Relaxed crystal structures

LiTbCu2P2 (P-3m1), relaxed in r2SCAN:
{"group": "P-3m1", "cell": {"a": 3.965, "c": 6.613}, "sites": [["Li", "1a", 0, 0, 0], ["Tb", "1b", 0, 0, 0.5], ["Cu", "2d", "1/3", "2/3", 0.1696], ["P", "2d", "1/3", "2/3", 0.7638]]}

LiTbGa6 (Fm-3m), relaxed in r2SCAN:
{"group": "Fm-3m", "cell": {"a": 8.36}, "sites": [["Tb", "4a", 0, 0, 0], ["Li", "4b", 0.5, 0.5, 0.5], ["Ga", "24d", 0, 0.25, 0.25]]}

LiTbMg4 (F-43m), relaxed in r2SCAN:
{"group": "F-43m", "cell": {"a": 8.436}, "sites": [["Tb", "4a", 0, 0, 0], ["Li", "4c", 0.25, 0.25, 0.25], ["Mg", "16e", 0.6252, 0.6252, 0.6252]]}

Li3TbHg4 (Im-3m), relaxed in r2SCAN:
{"group": "Im-3m", "cell": {"a": 6.987}, "sites": [["Tb", "2a", 0, 0, 0], ["Li", "6b", 0, 0.5, 0.5], ["Hg", "8c", 0.25, 0.25, 0.25]]}

LiTbPd6 (Fm-3m), relaxed in r2SCAN:
{"group": "Fm-3m", "cell": {"a": 8}, "sites": [["Tb", "4a", 0, 0, 0], ["Li", "4b", 0.5, 0.5, 0.5], ["Pd", "24d", 0, 0.25, 0.25]]}

Li2TbMg4 (I4/mmm), relaxed in r2SCAN:
{"group": "I4/mmm", "cell": {"a": 7.662, "c": 5.536}, "sites": [["Tb", "2a", 0, 0, 0], ["Li", "4d", 0, 0.5, 0.25], ["Mg", "8h", 0.305, 0.305, 0]]}

LiTbMg5 (I-4m2), relaxed in r2SCAN:
{"group": "I-4m2", "cell": {"a": 7.557, "c": 5.755}, "sites": [["Tb", "2a", 0, 0, 0], ["Li", "2c", 0, 0.5, 0.25], ["Mg", "2d", 0, 0.5, 0.75], ["Mg", "8g", 0.3046, 0.3046, 0]]}

LiTbMgCd4 (I-4m2), relaxed in r2SCAN:
{"group": "I-4m2", "cell": {"a": 7.333, "c": 5.572}, "sites": [["Tb", "2a", 0, 0, 0], ["Li", "2c", 0, 0.5, 0.25], ["Mg", "2d", 0, 0.5, 0.75], ["Cd", "8g", 0.3044, 0.3044, 0]]}

LiTbMgHg4 (I-4m2), relaxed in r2SCAN:
{"group": "I-4m2", "cell": {"a": 7.245, "c": 5.678}, "sites": [["Tb", "2a", 0, 0, 0], ["Li", "2c", 0, 0.5, 0.25], ["Mg", "2d", 0, 0.5, 0.75], ["Hg", "8g", 0.3008, 0.3008, 0]]}

LiTbMgHg4 (I-4m2), relaxed in PBEsol:
{"group": "I-4m2", "cell": {"a": 7.221, "c": 5.564}, "sites": [["Tb", "2a", 0, 0, 0], ["Li", "2c", 0, 0.5, 0.25], ["Mg", "2d", 0, 0.5, 0.75], ["Hg", "8g", 0.3014, 0.3014, 0]]}

LiTbMgHg4 (R3m), relaxed in r2SCAN:
{"group": "R3m", "cell": {"a": 4.685, "c": 24.234}, "sites": [["Tb", "3a", 0, 0, 0], ["Hg", "3a", 0, 0, 0.132], ["Hg", "3a", 0, 0, 0.273], ["Li", "3a", 0, 0, 0.4388], ["Hg", "3a", 0, 0, 0.5626], ["Hg", "3a", 0, 0, 0.7313], ["Mg", "3a", 0, 0, 0.8539]]}

LiTbMgHg4 (Amm2), relaxed in r2SCAN:
{"group": "Amm2", "cell": {"a": 5, "b": 5.009, "c": 24.016}, "sites": [["Tb", "2a", 0, 0, 0.072], ["Mg", "2b", 0.5, 0, 0.5686], ["Mg", "2a", 0, 0, 0.2224], ["Tb", "2b", 0.5, 0, 0.7177], ["Li", "2a", 0, 0, 0.3582], ["Li", "2b", 0.5, 0, 0.8619], ["Hg", "2b", 0.5, 0, -0.0026], ["Hg", "2a", 0, 0, 0.4973], ["Hg", "2b", 0.5, 0, 0.1454], ["Hg", "2a", 0, 0, 0.6449], ["Hg", "2b", 0.5, 0, 0.2942], ["Hg", "2a", 0, 0, 0.7978], ["Hg", "2b", 0.5, 0, 0.4197], ["Hg", "2a", 0, 0, 0.9217]]}

LiTbMgHg4 (P4/nmm), relaxed in r2SCAN:
{"group": "P4/nmm", "origin": 2, "cell": {"a": 7.252, "c": 5.66}, "sites": [["Li", "2a", 0.75, 0.25, 0], ["Mg", "2b", 0.75, 0.25, 0.5], ["Tb", "2c", 0.25, 0.25, 0.2506], ["Hg", "8j", 0.5509, 0.5509, 0.2446]]}
